Relaxed structures: Cmcm NaAlF4(010) on R-3m GeSb2Te4(0001)

4 cells of NaAlF4(010) on 5 of GeSb2Te4(0001), with [100] along [10-10]; the film is strained by +2.3% and +2.1% in the plane and −1.3% along its normal. The learned potential PET-MAD placed the film on the substrate, for up to three pairs of terminations. DFT then relaxed up to 6 Å on each side of the interface, with the rest of the substrate held and the rest of the film rigid, and the same atoms of each slab alone.

The interface (24 Al, 96 F, 10 Ge, 24 Na, 20 Sb and 40 Te atoms), relaxed in r2SCAN+rVV10:
214
Lattice="0 7.3783 0 -10.6496 -3.6891 0 0 0 60.48" pbc="T T F"
Te -10.648 -1.229 6.701
Te -6.388 -1.229 6.701
Te -8.518 2.46 6.701
Te -4.258 2.46 6.701
Te -2.128 6.149 6.701
Sb -8.514 -2.457 8.4
Sb -10.644 1.232 8.4
Sb -6.384 1.232 8.4
Sb -2.124 1.232 8.4
Sb -4.254 4.921 8.4
Te -10.648 -3.687 10.41
Te -8.518 0.002 10.41
Te -4.259 0.002 10.41
Te -6.389 3.692 10.41
Te -2.129 3.692 10.41
Ge -6.39 -1.23 12.067
Ge -8.52 2.459 12.067
Ge -4.26 2.459 12.067
Ge 0 2.459 12.067
Ge -2.13 6.149 12.067
Te -8.52 -2.459 13.755
Te -6.39 1.23 13.755
Te -2.13 1.23 13.755
Te -4.26 4.919 13.755
Te 0 4.919 13.755
Sb -8.52 0 15.764
Sb -4.26 0 15.764
Sb 0 0 15.764
Sb -6.39 3.689 15.764
Sb -2.13 3.689 15.764
Te -6.39 -1.23 17.464
Te -8.52 2.459 17.464
Te -4.26 2.459 17.464
Te 0 2.459 17.464
Te -2.13 6.149 17.464
Te -8.52 -2.459 20.419
Te -6.39 1.23 20.419
Te -2.13 1.23 20.419
Te -4.26 4.919 20.419
Te 0 4.919 20.419
Sb -8.52 0 22.119
Sb -4.26 0 22.119
Sb 0 0 22.119
Sb -6.39 3.689 22.119
Sb -2.13 3.689 22.119
Te -6.39 -1.23 24.128
Te -8.52 2.459 24.128
Te -4.26 2.459 24.128
Te 0 2.459 24.128
Te -2.13 6.149 24.128
Ge -8.52 -2.459 25.817
Ge -6.39 1.23 25.817
Ge -2.13 1.23 25.817
Ge -4.26 4.919 25.817
Ge 0 4.919 25.817
Te -8.519 0.003 27.49
Te -4.259 0.005 27.487
Te -0.008 0.005 27.487
Te -6.397 3.693 27.491
Te -2.133 3.696 27.498
Sb -6.394 -1.218 29.49
Sb -8.52 2.474 29.489
Sb -4.257 2.501 29.493
Sb -0.008 2.499 29.493
Sb -2.132 6.146 29.508
Te -8.527 -2.444 31.165
Te -10.647 1.244 31.208
Te -6.392 1.247 31.162
Te -2.135 1.254 31.157
Te -4.271 4.933 31.21
F -6.038 -0.65 34.242
F -3.46 -0.603 34.238
F -8.788 -0.544 34.238
F -8.786 3.038 34.239
F -6.037 3.144 34.241
F -3.459 3.096 34.24
F -0.716 3.085 34.243
Na -2.082 4.934 34.182
F -0.714 6.786 34.241
Na -7.455 -2.442 34.3
Na -7.37 1.247 34.311
Na -2.092 1.246 34.405
Al -10.074 -0.591 35.427
Al -4.748 -0.607 35.426
Al -10.074 3.084 35.426
Al -4.748 3.1 35.427
F -10.033 -2.443 35.495
F -4.78 1.247 35.489
F -10.114 1.246 35.567
F -4.717 4.936 35.575
F -8.74 -0.598 36.718
F -6.078 -0.59 36.722
F -3.416 -0.56 36.718
F -8.741 3.09 36.72
F -6.079 3.084 36.721
F -3.416 3.052 36.718
F -0.753 3.052 36.721
F -0.754 6.821 36.72
F -7.409 -2.442 37.897
F -7.412 1.247 37.904
F -2.086 1.246 37.929
F -2.085 4.936 37.877
Al -7.411 -0.597 37.975
Al -2.086 -0.594 37.975
Al -7.411 3.091 37.975
Al -2.086 3.087 37.975
F -8.668 -0.598 39.226
F -6.156 -0.597 39.228
F -3.343 -0.598 39.226
F -8.668 3.091 39.226
F -6.156 3.092 39.228
F -3.343 3.091 39.226
F -0.831 3.092 39.228
F -0.831 6.781 39.228
Na -10.073 -2.442 39.538
Na -10.073 1.247 39.538
Na -4.749 1.247 39.538
Na -4.749 4.936 39.538
Na -7.412 -0.598 41.191
Na -2.087 -0.598 41.191
Na -7.412 3.091 41.191
Na -2.087 3.091 41.191
F -8.818 -2.445 41.503
F -8.818 1.244 41.503
F -6.007 1.247 41.505
F -3.494 1.244 41.503
F -0.682 1.247 41.505
F -6.007 4.936 41.505
F -3.494 4.933 41.503
F -0.682 4.936 41.505
Al -10.074 -2.444 42.756
F -10.076 -0.599 42.827
F -4.751 -0.599 42.827
Al -10.074 1.245 42.756
Al -4.749 1.245 42.756
F -10.076 3.09 42.827
F -4.751 3.09 42.827
Al -4.749 4.934 42.756
F -8.74 -2.442 44.005
F -8.74 1.247 44.005
F -6.077 1.244 44.01
F -3.416 1.247 44.005
F -0.752 1.244 44.01
F -6.077 4.933 44.01
F -3.416 4.936 44.005
F -0.752 4.933 44.01
F -7.413 -0.598 45.186
F -2.088 -0.598 45.186
F -7.413 3.091 45.186
F -2.088 3.091 45.186
Al -7.411 -2.443 45.258
Al -7.411 1.246 45.258
Al -2.086 1.246 45.258
Al -2.086 4.935 45.258
F -8.668 -2.442 46.509
F -8.668 1.247 46.509
F -6.156 1.247 46.511
F -3.343 1.247 46.509
F -0.831 1.247 46.511
F -6.156 4.936 46.511
F -3.343 4.936 46.509
F -0.831 4.936 46.511
Na -10.073 -0.598 46.821
Na -4.749 -0.598 46.821
Na -10.073 3.091 46.821
Na -4.749 3.091 46.821
Na -7.412 -2.443 48.475
Na -7.412 1.246 48.475
Na -2.087 1.246 48.475
Na -2.087 4.935 48.475
F -8.818 -0.6 48.786
F -6.007 -0.597 48.789
F -3.494 -0.6 48.786
F -8.818 3.089 48.786
F -6.007 3.092 48.789
F -3.494 3.089 48.786
F -0.682 3.092 48.789
F -0.682 6.781 48.789
Al -10.073 -0.6 50.039
Al -4.749 -0.6 50.039
Al -10.073 3.089 50.039
Al -4.749 3.089 50.039
F -10.073 -2.444 50.115
F -10.073 1.245 50.115
F -4.748 1.245 50.115
F -4.748 4.934 50.115
F -8.738 -0.601 51.292
F -6.079 -0.597 51.299
F -3.413 -0.601 51.292
F -8.738 3.088 51.292
F -6.079 3.092 51.299
F -3.413 3.088 51.292
F -0.755 3.092 51.299
F -0.755 6.781 51.299
F -7.415 -2.445 52.487
F -7.415 1.244 52.487
F -2.091 1.244 52.487
F -2.091 4.933 52.487
Al -7.412 -0.601 52.589
Al -2.087 -0.601 52.589
Al -7.412 3.088 52.589
Al -2.087 3.088 52.589
Na -10.075 -2.443 53.737
Na -10.075 1.246 53.737
Na -4.75 1.246 53.737
Na -4.75 4.935 53.737
F -8.706 -0.6 53.778
F -6.121 -0.6 53.781
F -3.381 -0.6 53.778
F -8.706 3.089 53.778
F -6.121 3.09 53.781
F -3.381 3.089 53.778
F -0.796 3.09 53.781
F -0.796 6.779 53.781

The strained slab of Cmcm NaAlF4(010) alone (24 Al, 96 F and 24 Na atoms), relaxed in r2SCAN+rVV10:
144
Lattice="0 7.3783 0 -10.6496 -3.6891 0 0 0 33.6" pbc="T T F"
F -8.782 -0.598 7.028
F -6.041 -0.597 7.03
F -3.458 -0.597 7.027
F -8.781 3.093 7.027
F -6.041 3.091 7.029
F -3.458 3.091 7.027
F -0.718 3.092 7.032
F -0.717 6.78 7.031
Na -7.409 -2.441 7.073
Na -7.411 1.248 7.073
Na -2.085 1.248 7.073
Na -2.087 4.937 7.073
Al -10.072 -0.598 8.219
Al -4.747 -0.599 8.22
Al -10.073 3.091 8.219
Al -4.749 3.091 8.219
F -10.074 -2.442 8.321
F -10.073 1.247 8.323
F -4.749 1.246 8.321
F -4.75 4.936 8.319
F -8.741 -0.6 9.508
F -6.074 -0.597 9.516
F -3.417 -0.599 9.512
F -8.742 3.091 9.509
F -6.074 3.092 9.517
F -3.418 3.091 9.51
F -0.752 3.094 9.513
F -0.75 6.782 9.515
F -7.412 -2.442 10.694
F -7.412 1.247 10.692
F -2.087 1.247 10.694
F -2.088 4.936 10.695
Al -7.41 -0.598 10.768
Al -2.085 -0.598 10.768
Al -7.41 3.091 10.768
Al -2.085 3.092 10.768
F -8.668 -0.598 12.018
F -6.155 -0.597 12.02
F -3.343 -0.598 12.018
F -8.668 3.091 12.018
F -6.155 3.092 12.02
F -3.343 3.091 12.018
F -0.831 3.092 12.02
F -0.831 6.781 12.02
Na -10.073 -2.442 12.331
Na -10.073 1.247 12.331
Na -4.748 1.247 12.331
Na -4.748 4.936 12.331
Na -7.412 -0.598 13.984
Na -2.087 -0.598 13.984
Na -7.412 3.091 13.984
Na -2.087 3.091 13.984
F -8.818 -2.445 14.295
F -8.818 1.244 14.295
F -6.007 1.247 14.298
F -3.493 1.244 14.295
F -0.682 1.247 14.298
F -6.007 4.936 14.298
F -3.493 4.933 14.295
F -0.682 4.936 14.298
Al -10.073 -2.444 15.549
Al -10.073 1.245 15.549
Al -4.749 1.245 15.549
Al -4.749 4.934 15.549
F -10.075 -0.599 15.62
F -4.751 -0.599 15.62
F -10.075 3.09 15.62
F -4.751 3.09 15.62
F -8.74 -2.442 16.797
F -8.74 1.247 16.797
F -6.077 1.244 16.803
F -3.415 1.247 16.797
F -0.752 1.244 16.803
F -6.077 4.933 16.803
F -3.415 4.936 16.797
F -0.752 4.933 16.803
F -7.413 -0.598 17.979
F -2.088 -0.598 17.979
F -7.413 3.091 17.979
F -2.088 3.091 17.979
Al -7.411 -2.443 18.05
Al -7.411 1.246 18.05
Al -2.086 1.246 18.05
Al -2.086 4.935 18.05
F -8.668 -2.442 19.302
F -8.668 1.247 19.302
F -6.155 1.247 19.304
F -3.343 1.247 19.302
F -0.831 1.247 19.304
F -6.155 4.936 19.304
F -3.343 4.936 19.302
F -0.831 4.936 19.304
Na -10.073 -0.598 19.614
Na -4.748 -0.598 19.614
Na -10.073 3.092 19.614
Na -4.748 3.092 19.614
Na -7.412 -2.443 21.268
Na -7.412 1.246 21.268
Na -2.087 1.246 21.268
Na -2.087 4.935 21.268
F -8.818 -0.6 21.579
F -6.007 -0.597 21.581
F -3.493 -0.6 21.579
F -8.818 3.089 21.579
F -6.007 3.092 21.581
F -3.493 3.089 21.579
F -0.682 3.092 21.581
F -0.682 6.781 21.581
Al -10.073 -0.6 22.831
Al -4.748 -0.6 22.831
Al -10.073 3.09 22.831
Al -4.748 3.089 22.831
F -10.073 -2.444 22.908
F -10.073 1.245 22.908
F -4.748 1.245 22.908
F -4.748 4.934 22.908
F -8.737 -0.601 24.084
F -6.079 -0.597 24.092
F -3.413 -0.601 24.084
F -8.737 3.088 24.084
F -6.079 3.092 24.092
F -3.413 3.088 24.084
F -0.754 3.092 24.092
F -0.754 6.781 24.092
F -7.415 -2.445 25.28
F -7.415 1.244 25.28
F -2.09 1.244 25.28
F -2.09 4.933 25.28
Al -7.411 -0.601 25.382
Al -2.087 -0.601 25.382
Al -7.411 3.088 25.382
Al -2.087 3.088 25.382
Na -10.075 -2.443 26.53
Na -10.075 1.246 26.53
Na -4.75 1.246 26.53
Na -4.75 4.935 26.53
F -8.706 -0.6 26.571
F -6.121 -0.6 26.573
F -3.381 -0.6 26.571
F -8.706 3.089 26.571
F -6.121 3.09 26.573
F -3.381 3.089 26.571
F -0.796 3.09 26.573
F -0.796 6.779 26.573
